Cubic Y3GaO from first principles

This crystal was built from Y3AlO (Pm-3m; itself a constructed crystal) by replacing Al by Ga.

Our DFT code relaxed the cell in r2SCAN, with our DFT code's soft PAW datasets, plane waves to 500 eV, Gaussian smearing of 0.1 eV. A copy was also relaxed with PBEsol (our DFT code).

Computing times, on virtual CPUs of a shared Intel Xeon server
Method | k-points | One run
r2SCAN (our DFT code) | 8×8×8 | 28 s on 1 CPU
PBEsol (our DFT code) | 8×8×8 | 17 s on 1 CPU
MS2 (VASP) | 8×8×8 | not given
HSE06 (our DFT code) | 7×7×7 | 60 s on 4 CPUs
HISS (our DFT code) | 7×7×7 | 76 s on 4 CPUs
One run is the wall time to compute the 5-atom cell from scratch, at fixed geometry with those k-points, plus any analysis of its bands, orbitals and charges, which differs between methods.

The plasma energy is the unscreened one, from the bands' slopes on the Fermi surface, which was sampled on a fine grid of its own, and not on the k-mesh. It is not the plasmon's energy, which is shifted by transitions between bands. Among metals that have been measured, Drude fits to optical data mostly come within 10% of such values for simple and noble metals. They are up to about 40% lower for transition metals and their compounds, and lower still for strongly correlated ones. The resistivity is only the part that phonons cause in a perfect, ordered crystal, by the Boltzmann equation with harmonic phonons and no thermal expansion. In tests, half of 74 compounds measured 1.1 to 2 times r2SCAN's value, or 1.2 to 2.1 times PBEsol's, in part from their defects. A quarter measured more, carbides often several times as much, and a few about a third less than was computed. Oxides are less sure: in IrO₂, both functionals give only about a quarter of a clean crystal's value.

Property | r2SCAN | PBEsol
Formation energy (eV/atom) | −1.551 | −1.506
Volume per atom (Å³) | 20.60 | 20.01
Resistivity from phonons at 300 K (mean over directions), in μΩ cm | n/a | 24.5
Drude plasma energy (mean over directions), in eV | 4.00 | 4.06

It has no band gap in r2SCAN, and the states at the Fermi level are mainly Y d. It has none in HSE06 or HISS either.

At 0 K, r2SCAN finds an imaginary vibration in a supercell of 1080 atoms, which may only come from too few k-points, though PBEsol finds no imaginary vibration in a supercell of 135 atoms.

The crystal is cubic (Pm-3m). Its primitive cell in fractional coordinates:
a, b, c = 4.688, 4.688, 4.688 Å; α, β, γ = 90°, 90°, 90°
O 0.5 0.5 0.5
Ga 0 0 0
Y 0 0.5 0.5
Y 0.5 0 0.5
Y 0.5 0.5 0